Relaxed structures from a DFT study of an adlayer of dmap on Si-terminated NiSi2(111)

They can include metastable forms and reference structures, such as a clean host or a free molecule. Learned potentials proposed many of the starting structures, and made any amorphous part.

A slab (C30H72N6Ni48O6Si96), relaxed in rev-vdW-DF2 with the first 72 atoms held:
258
Lattice="13.3188 0 0 -6.6594 11.5344 0 0 0 32.5" pbc="T T F"
Si 2.22 0 6
Si 8.879 0 6
Si -1.11 1.922 6
Si 5.549 1.922 6
Si 2.22 3.845 6
Si 8.879 3.845 6
Si -1.11 5.767 6
Si 5.55 5.767 6
Si -4.44 7.69 6
Si 2.22 7.69 6
Si -1.11 9.612 6
Si 5.55 9.612 6
Ni 4.44 0 6.785
Ni 11.099 0 6.785
Ni 1.11 1.922 6.785
Ni 7.769 1.922 6.785
Ni -2.22 3.845 6.785
Ni 4.44 3.845 6.785
Ni 1.11 5.767 6.785
Ni 7.769 5.767 6.785
Ni -2.22 7.69 6.785
Ni 4.44 7.69 6.785
Ni -5.549 9.612 6.785
Ni 1.11 9.612 6.785
Si 0 0 7.57
Si 6.659 0 7.57
Si 3.33 1.922 7.57
Si 9.989 1.922 7.57
Si 0 3.845 7.57
Si 6.659 3.845 7.57
Si -3.33 5.767 7.57
Si 3.33 5.767 7.57
Si 0 7.69 7.57
Si 6.659 7.69 7.57
Si -3.33 9.612 7.57
Si 3.33 9.612 7.57
Si 4.44 0 9.139
Si 11.099 0 9.139
Si 1.11 1.922 9.139
Si 7.769 1.922 9.139
Si -2.22 3.845 9.139
Si 4.44 3.845 9.139
Si 1.11 5.767 9.139
Si 7.769 5.767 9.139
Si -2.22 7.69 9.139
Si 4.44 7.69 9.139
Si -5.549 9.612 9.139
Si 1.11 9.612 9.139
Ni 0 0 9.924
Ni 6.659 0 9.924
Ni 3.33 1.922 9.924
Ni 9.989 1.922 9.924
Ni 0 3.845 9.924
Ni 6.659 3.845 9.924
Ni -3.33 5.767 9.924
Ni 3.33 5.767 9.924
Ni 0 7.69 9.924
Ni 6.659 7.69 9.924
Ni -3.33 9.612 9.924
Ni 3.33 9.612 9.924
Si 2.22 0 10.709
Si 8.879 0 10.709
Si -1.11 1.922 10.709
Si 5.549 1.922 10.709
Si 2.22 3.845 10.709
Si 8.879 3.845 10.709
Si -1.11 5.767 10.709
Si 5.55 5.767 10.709
Si -4.44 7.69 10.709
Si 2.22 7.69 10.709
Si -1.11 9.612 10.709
Si 5.55 9.612 10.709
Si 0.005 0.015 12.287
Si 6.672 0.014 12.291
Si 3.34 1.932 12.283
Si 10.001 1.944 12.293
Si 0.012 3.855 12.294
Si 6.662 3.86 12.296
Si -3.33 5.777 12.292
Si 3.347 5.787 12.291
Si 0 7.701 12.287
Si 6.668 7.702 12.299
Si -3.321 9.631 12.277
Si 3.342 9.625 12.289
Ni 2.221 0.005 13.048
Ni 8.902 0.018 13.049
Ni -1.102 1.934 13.047
Ni 5.554 1.933 13.05
Ni 2.247 3.859 13.044
Ni 8.874 3.859 13.045
Ni -1.112 5.773 13.043
Ni 5.559 5.778 13.049
Ni -4.425 7.713 13.032
Ni 2.218 7.702 13.04
Ni -1.108 9.621 13.048
Ni 5.557 9.627 13.047
Si 1.118 1.931 13.838
Si 1.112 5.774 13.828
Si 4.445 7.696 13.849
Si 1.116 9.626 13.835
Si 4.435 0.006 13.851
Si 11.122 0.011 13.893
Si 7.778 1.931 13.857
Si 11.089 3.84 13.871
Si 4.462 3.862 13.891
Si 7.776 5.787 13.874
Si -2.22 7.691 13.864
Si -5.548 9.615 13.867
Si -1.115 9.609 15.449
Si 2.216 0.004 15.457
Si 8.929 0.029 15.465
Si -1.092 1.921 15.491
Si 5.559 1.94 15.463
Si 2.268 3.875 15.453
Si 8.861 3.855 15.507
Si -1.131 5.756 15.463
Si 5.574 5.79 15.544
Si -4.43 7.713 15.457
Si 2.208 7.707 15.468
Si 5.569 9.608 15.483
Ni 4.43 0.001 16.147
Ni 1.14 1.946 16.106
Ni 7.78 1.93 16.132
Ni 1.095 5.78 16.088
Ni 7.789 5.817 16.145
Ni 4.414 7.699 16.117
Ni -5.545 9.613 16.149
Ni 1.123 9.649 16.109
Ni 11.159 0.001 16.192
Ni 11.07 3.815 16.157
Ni 4.492 3.86 16.188
Ni -2.212 7.676 16.152
Si 6.653 0.015 16.827
Si 0.007 3.875 16.828
Si 3.344 1.947 16.897
Si -3.336 9.604 16.91
Si 3.366 9.623 16.89
Si 9.975 5.736 16.968
Si 3.318 5.806 16.994
Si 0.034 7.732 16.965
Si 6.622 7.715 17.047
Si 0.088 0.011 17.076
Si 10.01 1.869 17.08
Si 6.753 3.889 17.079
O 0.051 7.666 18.636
O 6.979 3.808 18.744
H 2.327 3.917 18.745
O 3.15 5.843 18.656
O 6.471 7.577 18.705
O -6.178 11.453 18.7
O 10.046 1.852 18.767
H 7.938 0.101 18.857
H -1.2 6.018 18.944
H -0.939 2.235 18.969
N 10.029 5.655 18.976
H 9.413 3.644 19.14
H -1.683 4.293 19.134
H 8.683 7.272 19.103
H -2.912 7.724 19.118
H 2.319 9.325 19.135
H 0.819 2.532 19.162
H -0.097 9.646 19.239
H 7.333 5.784 19.257
H 4.705 3.991 19.439
C 2.694 4.709 19.427
C -1.909 5.328 19.413
H 5.608 9.353 19.36
C -3.649 6.996 19.48
H 3.627 11.471 19.497
H 4.479 1.683 19.598
C -0.073 2.099 19.632
C 9.151 4.605 19.594
C 7.631 4.783 19.595
C 0.296 8.685 19.623
C 8.249 0.568 19.802
C 9.731 0.859 19.771
H 0.739 5.548 19.782
C 6.117 8.469 19.789
H -5.211 9.284 19.821
C 0.185 0.635 19.912
H 7.671 1.494 19.933
C 1.776 8.777 19.921
H 2.195 7.765 19.966
C 3.918 4.202 20.178
H 4.169 7.622 20.26
H 12.615 0.153 20.361
C 1.579 5.142 20.358
H -1.849 5.445 20.509
C 7.37 8.883 20.53
H -4.638 11.216 20.522
H -0.252 2.652 20.567
H 9.491 4.554 20.639
H -3.658 6.976 20.582
H -1.536 8.1 20.636
H 1.359 11.394 20.607
C 4.53 1.896 20.678
H 5.573 6.641 20.702
C 5.181 7.667 20.707
H 4.266 5.047 20.794
H -0.831 10.896 20.819
C 1.362 0.472 20.905
H 1.949 1.414 20.923
H 11.232 1.811 20.939
H 5.595 2.067 20.946
C -0.467 8.26 20.886
H 1.931 9.283 20.882
N 3.669 3.022 21.01
H 1.241 4.282 20.954
C 7.165 4.556 21.031
H 1.943 5.921 21.046
C 10.279 1.311 21.138
H 6.079 4.569 21.113
H 7.785 8.024 21.075
H 4.178 1.005 21.216
H -0.053 7.293 21.212
H 7.13 9.652 21.273
H 7.549 3.592 21.393
H -2.224 10.144 21.642
H 5.088 10.156 21.637
H 10.507 0.396 21.723
H 7.571 5.355 21.675
C -1.143 10.394 21.743
N 9.458 2.227 21.94
N -0.334 9.211 21.985
H 11.002 3.661 22.056
N 5.179 8.11 22.103
H 3.509 9.46 22.131
N 0.916 0.087 22.252
H 7.857 0.887 22.311
C 4.607 9.429 22.304
H -0.587 1.548 22.426
C 3.694 3.3 22.436
H -4.279 10.143 22.52
H -1.029 11.105 22.576
C 10.284 3.149 22.712
H 3.004 4.121 22.68
H 3.457 6.989 22.741
H 4.708 3.578 22.807
C 8.553 1.536 22.853
H 5.043 6.161 22.878
C 0.284 1.176 22.977
H 3.372 2.408 22.995
C 4.541 7.136 22.969
C -4.68 11.024 23.041
H 2.825 0.185 23.246
H 0.97 2.035 23.158
H 9.644 3.909 23.187
H -1.75 8.236 23.271
C -0.693 8.592 23.252
H 4.796 9.76 23.339
H 7.96 2.277 23.411
H -0.036 7.731 23.446
H 10.858 2.641 23.52
H 9.107 0.912 23.591
H -0.072 0.809 23.952
H 4.619 7.468 24.016
H -5.086 10.694 24.009
H -0.566 9.318 24.068

A slab (C30H72N6Ni48O6Si96), relaxed in rev-vdW-DF2 with the first 72 atoms held:
258
Lattice="13.3188 0 0 -6.6594 11.5344 0 0 0 32.5" pbc="T T F"
Si 2.22 0 6
Si 8.879 0 6
Si -1.11 1.922 6
Si 5.549 1.922 6
Si 2.22 3.845 6
Si 8.879 3.845 6
Si -1.11 5.767 6
Si 5.55 5.767 6
Si -4.44 7.69 6
Si 2.22 7.69 6
Si -1.11 9.612 6
Si 5.55 9.612 6
Ni 4.44 0 6.785
Ni 11.099 0 6.785
Ni 1.11 1.922 6.785
Ni 7.769 1.922 6.785
Ni -2.22 3.845 6.785
Ni 4.44 3.845 6.785
Ni 1.11 5.767 6.785
Ni 7.769 5.767 6.785
Ni -2.22 7.69 6.785
Ni 4.44 7.69 6.785
Ni -5.549 9.612 6.785
Ni 1.11 9.612 6.785
Si 0 0 7.57
Si 6.659 0 7.57
Si 3.33 1.922 7.57
Si 9.989 1.922 7.57
Si 0 3.845 7.57
Si 6.659 3.845 7.57
Si -3.33 5.767 7.57
Si 3.33 5.767 7.57
Si 0 7.69 7.57
Si 6.659 7.69 7.57
Si -3.33 9.612 7.57
Si 3.33 9.612 7.57
Si 4.44 0 9.139
Si 11.099 0 9.139
Si 1.11 1.922 9.139
Si 7.769 1.922 9.139
Si -2.22 3.845 9.139
Si 4.44 3.845 9.139
Si 1.11 5.767 9.139
Si 7.769 5.767 9.139
Si -2.22 7.69 9.139
Si 4.44 7.69 9.139
Si -5.549 9.612 9.139
Si 1.11 9.612 9.139
Ni 0 0 9.924
Ni 6.659 0 9.924
Ni 3.33 1.922 9.924
Ni 9.989 1.922 9.924
Ni 0 3.845 9.924
Ni 6.659 3.845 9.924
Ni -3.33 5.767 9.924
Ni 3.33 5.767 9.924
Ni 0 7.69 9.924
Ni 6.659 7.69 9.924
Ni -3.33 9.612 9.924
Ni 3.33 9.612 9.924
Si 2.22 0 10.709
Si 8.879 0 10.709
Si -1.11 1.922 10.709
Si 5.549 1.922 10.709
Si 2.22 3.845 10.709
Si 8.879 3.845 10.709
Si -1.11 5.767 10.709
Si 5.55 5.767 10.709
Si -4.44 7.69 10.709
Si 2.22 7.69 10.709
Si -1.11 9.612 10.709
Si 5.55 9.612 10.709
Si 0.01 0.023 12.287
Si 6.663 0.02 12.287
Si 3.338 1.94 12.298
Si 9.992 1.938 12.285
Si 0.003 3.865 12.29
Si 6.664 3.862 12.3
Si -3.325 5.782 12.292
Si 3.337 5.77 12.297
Si -0.002 7.701 12.284
Si 6.673 7.704 12.289
Si -3.328 9.618 12.288
Si 3.337 9.625 12.282
Ni 8.88 0.009 13.046
Ni -1.108 1.949 13.048
Ni 5.554 1.934 13.048
Ni 2.215 3.853 13.044
Ni 8.887 3.857 13.041
Ni 5.561 5.789 13.032
Ni 2.222 7.696 13.031
Ni -1.11 9.63 13.045
Ni 5.559 9.629 13.041
Ni 2.231 0.013 13.052
Ni -1.106 5.781 13.052
Ni -4.438 7.691 13.06
Si 11.103 0.017 13.834
Si 4.444 7.694 13.821
Si -5.54 9.613 13.848
Si 1.109 9.611 13.828
Si 4.449 0.013 13.874
Si 1.111 1.934 13.86
Si 7.768 1.933 13.862
Si -2.223 3.869 13.884
Si 4.441 3.864 13.855
Si 1.109 5.768 13.87
Si 7.765 5.772 13.9
Si -2.223 7.694 13.86
Si 8.876 0.001 15.444
Si 2.225 7.666 15.434
Si -1.101 9.627 15.448
Si 5.566 9.629 15.436
Si 2.244 0.009 15.46
Si 5.534 1.949 15.515
Si -1.111 1.962 15.458
Si 2.204 3.858 15.524
Si 8.868 3.865 15.465
Si -1.12 5.784 15.498
Si 5.54 5.785 15.513
Si 8.879 7.672 15.513
Ni 11.102 0.021 16.119
Ni 1.096 1.922 16.138
Ni 7.752 1.917 16.144
Ni 4.419 3.88 16.116
Ni -2.216 7.717 16.143
Ni 4.439 7.708 16.078
Ni -5.526 9.62 16.131
Ni 1.131 9.587 16.101
Ni 4.472 0.02 16.166
Ni -2.225 3.885 16.175
Ni 1.096 5.769 16.155
Ni 7.747 5.752 16.182
Si 9.97 1.965 16.833
Si 0.015 0.004 16.876
Si 0 7.692 16.892
Si -3.308 9.645 16.924
Si 3.351 9.596 16.854
Si 3.292 1.953 16.966
Si 6.6 3.806 17.001
Si 3.305 5.82 17.049
Si 6.633 7.75 16.998
Si 0.055 11.456 17.014
Si 0.014 3.855 17.071
Si -3.349 5.808 17.069
H 11.969 1.544 18.634
O 3.253 2.007 18.645
O 6.337 7.949 18.628
H 9.395 0.266 18.693
O 0.084 3.93 18.748
O 9.823 6.048 18.717
O 3.517 6.095 18.683
O 0.14 11.293 18.689
H 5.208 1.329 18.831
N 6.434 3.647 19.067
H 4.396 4.091 19.057
H 1.347 9.68 19.117
H 8.405 2.927 19.238
H 7.799 5.252 19.155
H 6.078 5.735 19.164
H 7.935 9.155 19.165
H 7.147 1.675 19.347
H 0.769 6.206 19.343
C 4.489 1.96 19.38
H 0.84 2.174 19.531
C 6.802 5 19.531
H -1.65 5.53 19.515
H 5.891 10.491 19.463
C 12.005 2.099 19.582
C 7.408 2.694 19.634
H 11.147 2.785 19.611
C 5.049 3.376 19.567
C 7.063 8.662 19.64
C 1.113 10.663 19.564
C -0.01 2.856 19.713
H 1.677 7.71 19.698
C 2.405 11.458 19.683
C 2.837 5.916 19.935
C -2.598 5.984 19.852
H -3.138 8.065 19.94
C 1.521 6.662 19.999
H -1.388 7.81 19.95
H 2.651 4.834 20.074
H 3.207 10.815 20.077
C 6.122 9.716 20.236
H 8.197 6.96 20.273
H 8.972 0.781 20.362
H 11.911 1.365 20.393
H 9.839 4.109 20.433
C -2.348 7.432 20.37
H 5.173 9.205 20.474
H 3.904 0.24 20.556
H 5.07 3.628 20.641
H 6.81 4.998 20.633
H -4.78 10.658 20.58
H 0.851 0.568 20.707
C 4.171 1.295 20.709
H 7.415 2.794 20.736
C 7.52 7.695 20.709
H 4.826 6.055 20.781
C 10.06 5.085 20.887
H 3.862 7.533 20.878
H -0.077 9.478 20.95
C 0.38 10.489 20.918
H -0.448 11.207 20.908
C 3.814 6.439 21
H 1.156 6.642 21.035
C 0.149 3.507 21.101
H -0.527 4.38 21.145
H 3.315 1.805 21.177
H 1.17 3.91 21.179
H 6.649 7.191 21.153
C -5.524 11.163 21.214
H 9.13 5.526 21.265
H 5.027 1.355 21.397
H 8.029 8.223 21.521
N 6.673 10.274 21.458
H 2.679 9.373 21.588
H -2.61 4.925 21.753
N -2.415 7.562 21.827
H -3.668 9.248 21.776
H 11.701 0.068 21.951
H 3.202 4.075 22.022
H 11.115 2.662 22.094
H -1.961 9.652 22.082
N 1.191 10.764 22.1
N -0.098 2.586 22.219
H -0.952 6.081 22.188
H -5.041 11.423 22.169
C -2.756 8.903 22.275
N 3.428 6.141 22.381
H -0.345 7.743 22.359
C 5.678 10.796 22.372
C -1.228 7.09 22.52
C 2.065 9.662 22.453
H 4.792 4.527 22.716
C 3.698 4.754 22.726
H 5.018 9.977 22.693
H 1.915 2.372 22.786
C -1.403 2.75 22.839
H 1.513 8.757 22.791
H 6.44 0.514 22.988
H 3.963 8.054 23.078
C 0.94 2.61 23.232
H 5.242 6.826 23.299
C 4.141 7 23.317
H 2.739 9.976 23.265
C 0.407 11.184 23.251
H 6.181 11.2 23.264
H -1.512 3.733 23.352
H -2.944 8.888 23.361
H 11.765 1.962 23.592
H -1.424 7.049 23.605
H 3.317 4.539 23.735
H -0.257 10.385 23.653
H 1.024 3.593 23.75
H 0.724 1.846 23.996
H 1.089 11.489 24.061
H 3.785 6.809 24.341

A slab (C35H84N7Ni48O7Si96), relaxed in rev-vdW-DF2 with the first 72 atoms held:
277
Lattice="13.3188 0 0 -6.6594 11.5344 0 0 0 32.5" pbc="T T F"
Si 2.22 0 6
Si 8.879 0 6
Si -1.11 1.922 6
Si 5.549 1.922 6
Si 2.22 3.845 6
Si 8.879 3.845 6
Si -1.11 5.767 6
Si 5.55 5.767 6
Si -4.44 7.69 6
Si 2.22 7.69 6
Si -1.11 9.612 6
Si 5.55 9.612 6
Ni 4.44 0 6.785
Ni 11.099 0 6.785
Ni 1.11 1.922 6.785
Ni 7.769 1.922 6.785
Ni -2.22 3.845 6.785
Ni 4.44 3.845 6.785
Ni 1.11 5.767 6.785
Ni 7.769 5.767 6.785
Ni -2.22 7.69 6.785
Ni 4.44 7.69 6.785
Ni -5.549 9.612 6.785
Ni 1.11 9.612 6.785
Si 0 0 7.57
Si 6.659 0 7.57
Si 3.33 1.922 7.57
Si 9.989 1.922 7.57
Si 0 3.845 7.57
Si 6.659 3.845 7.57
Si -3.33 5.767 7.57
Si 3.33 5.767 7.57
Si 0 7.69 7.57
Si 6.659 7.69 7.57
Si -3.33 9.612 7.57
Si 3.33 9.612 7.57
Si 4.44 0 9.139
Si 11.099 0 9.139
Si 1.11 1.922 9.139
Si 7.769 1.922 9.139
Si -2.22 3.845 9.139
Si 4.44 3.845 9.139
Si 1.11 5.767 9.139
Si 7.769 5.767 9.139
Si -2.22 7.69 9.139
Si 4.44 7.69 9.139
Si -5.549 9.612 9.139
Si 1.11 9.612 9.139
Ni 0 0 9.924
Ni 6.659 0 9.924
Ni 3.33 1.922 9.924
Ni 9.989 1.922 9.924
Ni 0 3.845 9.924
Ni 6.659 3.845 9.924
Ni -3.33 5.767 9.924
Ni 3.33 5.767 9.924
Ni 0 7.69 9.924
Ni 6.659 7.69 9.924
Ni -3.33 9.612 9.924
Ni 3.33 9.612 9.924
Si 2.22 0 10.709
Si 8.879 0 10.709
Si -1.11 1.922 10.709
Si 5.549 1.922 10.709
Si 2.22 3.845 10.709
Si 8.879 3.845 10.709
Si -1.11 5.767 10.709
Si 5.55 5.767 10.709
Si -4.44 7.69 10.709
Si 2.22 7.69 10.709
Si -1.11 9.612 10.709
Si 5.55 9.612 10.709
Si 0.01 0.034 12.289
Si 6.663 0.014 12.29
Si 3.345 1.942 12.3
Si 9.994 1.941 12.299
Si 6.677 3.847 12.313
Si 0.001 3.872 12.3
Si -3.328 5.767 12.301
Si 3.341 5.773 12.299
Si -0.014 7.694 12.291
Si 6.684 7.697 12.285
Si -3.318 9.617 12.286
Si 3.319 9.626 12.281
Ni 2.24 0.014 13.028
Ni 8.872 0.011 13.045
Ni 2.226 3.864 13.038
Ni 5.577 5.788 13.032
Ni -4.426 7.69 13.046
Ni 2.208 7.692 13.035
Ni -1.115 9.624 13.045
Ni 5.551 9.626 12.995
Ni 5.562 1.92 13.057
Ni -1.102 1.958 13.053
Ni 8.894 3.842 13.059
Ni -1.125 5.776 13.071
Si 11.098 0.021 13.791
Si 4.456 3.857 13.833
Si 4.441 7.696 13.775
Si -5.544 9.618 13.776
Si 1.094 9.62 13.846
Si 4.45 0.007 13.909
Si 1.126 1.941 13.856
Si 7.78 1.929 13.925
Si 1.089 5.761 13.871
Si 7.795 5.758 13.912
Si -2.224 7.694 13.905
Si 11.092 3.855 13.961
Si 2.249 0.011 15.432
Si 2.183 7.661 15.43
Si 5.54 9.607 15.368
Si 8.872 0.011 15.484
Si 5.56 1.926 15.536
Si -1.096 1.969 15.498
Si 2.237 3.867 15.514
Si -1.162 5.761 15.542
Si 5.59 5.803 15.499
Si 8.881 7.676 15.503
Si -1.111 9.637 15.46
Si 8.904 3.836 15.566
Ni 4.417 7.701 16.021
Ni 7.746 9.613 16.019
Ni 4.454 11.531 16.041
Ni 1.164 1.935 16.142
Ni 4.481 3.907 16.084
Ni 1.101 9.599 16.13
Ni 4.442 0.01 16.214
Ni 7.777 1.899 16.221
Ni 1.061 5.74 16.153
Ni 7.807 5.776 16.205
Ni -2.247 7.734 16.208
Ni -2.214 3.836 16.278
Si 0.017 0.012 16.739
Si 3.336 9.596 16.795
Si -0.022 7.694 16.886
Si 6.601 7.75 16.938
Si -3.441 9.638 16.95
Si 3.379 2.033 17.001
Si 6.666 3.842 16.988
Si 3.294 5.833 16.963
Si 10.053 1.828 17.11
Si 0.027 11.479 17.102
Si 0.059 3.766 17.18
Si -3.3 5.809 17.193
O 3.452 6.205 18.59
O 6.268 7.966 18.58
H 2.108 0.342 18.716
O 10.336 1.561 18.749
O 3.382 2.369 18.668
H 5.005 10.916 18.704
H 7.131 10.23 18.771
O 0.176 11.425 18.799
O 0.136 3.782 18.858
H 4.598 4.471 18.936
O -3.33 6.095 18.886
H -0.303 1.24 18.984
N 6.582 3.848 19.04
H -2.828 11.483 19.024
H 11.121 3.639 19.146
H 8.089 5.34 19.139
H 0.68 5.795 19.138
N -4.145 9.847 19.052
H 9.094 0.002 19.18
H 8.457 2.93 19.243
H 6.398 5.937 19.154
H 5.191 1.595 19.304
H 7.112 1.802 19.316
H 1.328 7.439 19.298
H 1.824 9.389 19.25
C -3.862 11.257 19.303
H -0.674 9.644 19.383
C 5.186 3.769 19.535
C 7.078 5.157 19.511
H 8.058 7.514 19.523
H -2.232 9.148 19.52
C -5.555 9.667 19.474
C 10.006 0.434 19.607
C 4.494 2.409 19.567
C 7.438 2.799 19.617
H -1.391 5.875 19.596
C 7.239 8.245 19.603
C 4.447 10.908 19.645
H 1.656 2.668 19.674
C 1.316 6.442 19.744
H -3.523 7.968 19.713
H 4.015 9.9 19.739
C 2.73 5.91 19.797
C 0.004 10.403 19.803
C 0.62 2.918 19.932
H 2.716 4.814 19.935
C -2.423 5.629 19.914
C -3.264 9.014 19.86
C -0.199 1.654 19.996
C 10.745 4.139 20.038
H 9.684 3.908 20.133
C 1.299 9.709 20.161
H 12.128 1.824 20.416
H -4.033 11.458 20.373
H -5.639 10.171 20.456
H 5.136 11.079 20.48
H 0.293 0.894 20.619
H 5.227 4.162 20.564
H 7.096 5.147 20.614
H 7.425 2.896 20.718
H 4.594 6.236 20.771
H 0.885 6.5 20.755
H 3.531 7.638 20.816
H 1.074 8.827 20.768
H 1.939 10.344 20.769
H -2.043 3.739 20.913
C 3.553 6.537 20.929
H -3.347 9.306 20.922
H 6.429 0.619 20.983
C 9.671 0.992 21.032
H 9.759 2.079 20.958
C 3.995 2.241 21.002
C 6.58 8.105 20.971
H 5.698 8.758 21.031
C -0.598 11.12 21.038
H -1.703 11.169 20.959
H -0.14 4.539 21.118
H 3.438 1.319 21.169
H 6.278 7.077 21.179
H -2.297 7.386 21.178
H 8.608 0.776 21.277
H 3.348 3.088 21.271
C 0.586 3.729 21.259
C -2.589 6.337 21.277
H 1.559 4.225 21.448
H 4.854 2.248 21.691
H 7.292 8.408 21.751
H 9.031 4.228 21.852
H -1.805 5.881 21.927
H -0.734 8.621 21.913
H 3.686 10.024 21.935
N 9.428 6.314 21.961
N 10.534 0.584 22.148
H 1.406 1.312 22.157
N 3.118 6.117 22.271
N -0.184 10.607 22.343
H 1.583 7.558 22.41
N 0.165 2.996 22.463
H 4.712 4.768 22.556
C 9.099 5.034 22.585
H -3.774 8.327 22.601
C -0.856 9.374 22.704
C 3.563 10.806 22.695
H 10.856 2.543 22.823
C 1.145 2.031 22.941
H -1.947 9.527 22.871
C 2.405 7.149 23.009
C -3.909 7.321 23.016
H 6.844 0.985 23.138
H 8.123 5.123 23.088
C 4.198 5.583 23.084
H 2.521 10.736 23.085
C 10.493 1.581 23.205
H -0.892 4.647 23.239
H 2.086 2.519 23.291
H 3.066 7.997 23.302
C 6.283 0.07 23.384
H 9.85 4.738 23.354
H 4.957 6.353 23.36
H 5.211 0.342 23.529
C -0.112 3.934 23.542
H 8.44 7.293 23.536
H 4.261 10.585 23.518
H 9.469 1.72 23.631
H -0.427 8.966 23.633
H 0.719 1.47 23.788
H 0.789 4.518 23.842
H -3.111 7.152 23.777
H 1.976 6.719 23.927
H 11.158 1.272 24.027
H 3.786 5.168 24.018
H 0.005 11.216 24.341
H -0.472 3.386 24.427
